Relaxed crystal structures

GaAlB2As4 (I-4), relaxed in r2SCAN:
{"group": "I-4", "cell": {"a": 5.289, "c": 10.194}, "sites": [["B", "2a", 0, 0, 0], ["Al", "2b", 0, 0, 0.5], ["B", "2c", 0, 0.5, 0.25], ["Ga", "2d", 0, 0.5, 0.75], ["As", "8g", 0.1978, 0.2506, 0.1246]]}

Ta2Fe4GaAl (P4/mmm), relaxed in r2SCAN:
{"group": "P4/mmm", "cell": {"a": 4.146, "c": 5.864}, "sites": [["Al", "1a", 0, 0, 0], ["Ga", "1d", 0.5, 0.5, 0.5], ["Ta", "1b", 0, 0, 0.5], ["Ta", "1c", 0.5, 0.5, 0], ["Fe", "4i", 0, 0.5, 0.2487]]}

Ta2Fe4GaAl (P4/mmm), relaxed in PBEsol:
{"group": "P4/mmm", "cell": {"a": 4.132, "c": 5.843}, "sites": [["Al", "1a", 0, 0, 0], ["Ga", "1d", 0.5, 0.5, 0.5], ["Ta", "1b", 0, 0, 0.5], ["Ta", "1c", 0.5, 0.5, 0], ["Fe", "4i", 0, 0.5, 0.2489]]}

GaGe2Si4As (I-4), relaxed in r2SCAN:
{"group": "I-4", "cell": {"a": 5.56, "c": 11.079}, "sites": [["Ge", "2a", 0, 0, 0], ["As", "2b", 0, 0, 0.5], ["Ge", "2c", 0, 0.5, 0.25], ["Ga", "2d", 0, 0.5, 0.75], ["Si", "8g", 0.2499, 0.2485, 0.128]]}

GaGe2Si4As (Pmm2), relaxed in r2SCAN:
{"group": "Pmm2", "cell": {"a": 3.917, "b": 7.871, "c": 5.555}, "sites": [["Ga", "1a", 0, 0, 0], ["As", "1c", 0.5, 0, 0.2686], ["Ge", "1b", 0, 0.5, -0.0071], ["Ge", "1d", 0.5, 0.5, 0.2543], ["Si", "2h", 0.5, 0.2523, 0.5139], ["Si", "2g", 0, 0.2489, 0.7531]]}

GaGe2Si4As (C2/m), relaxed in r2SCAN:
{"group": "C2/m", "cell": {"a": 13.633, "b": 7.859, "c": 6.799, "beta": 109.58}, "sites": [["Ga", "4i", 0.2843, 0, 0.1915], ["As", "4i", 0.218, 0, 0.8017], ["Ge", "8j", 0.0325, 0.2548, 0.1923], ["Si", "4i", 0.4685, 0, 0.3165], ["Si", "4i", 0.9716, 0, 0.3168], ["Si", "8j", 0.2199, 0.2449, 0.3168]]}

Ti2Fe4GaAs (P4/mmm), relaxed in r2SCAN:
{"group": "P4/mmm", "cell": {"a": 4.057, "c": 5.737}, "sites": [["Ga", "1a", 0, 0, 0], ["As", "1d", 0.5, 0.5, 0.5], ["Ti", "1b", 0, 0, 0.5], ["Ti", "1c", 0.5, 0.5, 0], ["Fe", "4i", 0, 0.5, 0.2541]]}

GaGe2Si4As (R3m), relaxed in r2SCAN:
{"group": "R3m", "cell": {"a": 3.922, "c": 38.556}, "sites": [["As", "3a", 0, 0, 0], ["Si", "3a", 0, 0, 0.0615], ["Si", "3a", 0, 0, 0.7475], ["Ge", "3a", 0, 0, 0.8098], ["Ge", "3a", 0, 0, 0.4988], ["Si", "3a", 0, 0, 0.561], ["Si", "3a", 0, 0, 0.2472], ["Ga", "3a", 0, 0, 0.3098]]}
